Relaxed structures: Pm-3m HfIr3(111) on P63/mmc WSe2(0001)

1 cell of HfIr3(111) on 3 of WSe2(0001), with [1-10] along [1-100]; the film is strained by +2.9% and +2.9% in the plane and −1.1% along its normal. The learned potential PET-MAD placed the film on the substrate, for up to three pairs of terminations. DFT then relaxed up to 6 Å on each side of the interface, with the rest of the substrate held and the rest of the film rigid, and the same atoms of each slab alone.

The interface (6 Hf, 18 Ir, 24 Se and 12 W atoms), relaxed in r2SCAN+rVV10:
60
Lattice="0 5.7146 0 -4.949 -2.8573 0 0 0 50.4" pbc="T T F"
Se -4.942 0.946 6.933
Se -1.643 0.946 6.933
Se -3.293 3.803 6.933
W -4.945 -0.959 8.597
W -3.296 1.898 8.597
W -1.646 4.755 8.597
Se -4.945 0.945 10.257
Se -1.646 0.945 10.257
Se -3.295 3.802 10.257
Se -1.65 -0.952 13.573
Se -3.299 1.905 13.573
Se 0 1.905 13.573
W -3.299 -1.905 15.239
W -1.65 0.952 15.239
W 0 3.81 15.239
Se -1.65 -0.952 16.905
Se -3.299 1.905 16.905
Se 0 1.905 16.905
Se -3.299 -1.905 20.115
Se -1.65 0.952 20.115
Se 0 3.81 20.115
W -1.65 -0.952 21.781
W -3.299 1.905 21.781
W 0 1.905 21.781
Se -3.299 -1.905 23.447
Se -1.65 0.952 23.447
Se 0 3.81 23.447
Se -3.291 0.017 26.687
Se -4.907 2.829 26.69
Se -1.664 2.821 26.689
W -4.936 -0.967 28.327
W -1.639 4.747 28.31
W -3.288 1.887 28.412
Se -3.275 -0.116 30.032
Se -0.082 0.024 30.032
Se -1.558 2.902 30.03
Ir -3.331 -0.925 32.388
Ir -0.775 0.469 32.39
Hf -3.3 1.892 32.39
Ir -0.851 3.274 32.388
Ir -4.138 0.5 34.553
Ir -1.684 1.861 34.554
Ir -4.091 3.305 34.554
Hf -1.656 4.747 34.577
Ir -2.481 0.454 36.809
Hf -0.006 1.886 36.818
Ir -2.476 3.315 36.806
Ir -0.01 4.746 36.808
Ir -3.309 -0.978 39.045
Ir -0.835 0.451 39.045
Hf -3.309 1.879 39.045
Ir -0.835 3.308 39.045
Ir -4.14 0.443 41.298
Ir -1.649 1.882 41.296
Ir -4.136 3.313 41.296
Hf -1.663 4.742 41.312
Hf -0.009 1.872 43.441
Ir -2.49 0.454 43.475
Ir -2.478 3.308 43.477
Ir -0.012 4.73 43.477

The strained slab of Pm-3m HfIr3(111) alone (6 Hf and 18 Ir atoms), relaxed in r2SCAN+rVV10:
24
Lattice="0 5.7146 0 -4.949 -2.8573 0 0 0 25.6" pbc="T T F"
Ir -3.27 -0.966 7.294
Ir -0.822 0.474 7.302
Hf -3.305 1.892 7.256
Ir -0.842 3.345 7.293
Ir -4.108 0.494 9.434
Ir -1.685 1.901 9.436
Ir -4.101 3.297 9.435
Hf -1.647 4.757 9.465
Ir -2.478 0.469 11.686
Ir -4.946 1.894 11.686
Hf -0.003 1.893 11.692
Ir -2.478 3.32 11.687
Ir -3.303 -0.967 13.924
Ir -0.828 0.462 13.924
Hf -3.303 1.89 13.924
Ir -0.828 3.319 13.924
Ir -4.134 0.454 16.176
Ir -1.642 1.893 16.175
Ir -4.129 3.324 16.175
Hf -1.657 4.753 16.191
Hf -0.002 1.883 18.32
Ir -2.483 0.465 18.353
Ir -2.472 3.319 18.355
Ir -0.005 4.741 18.355
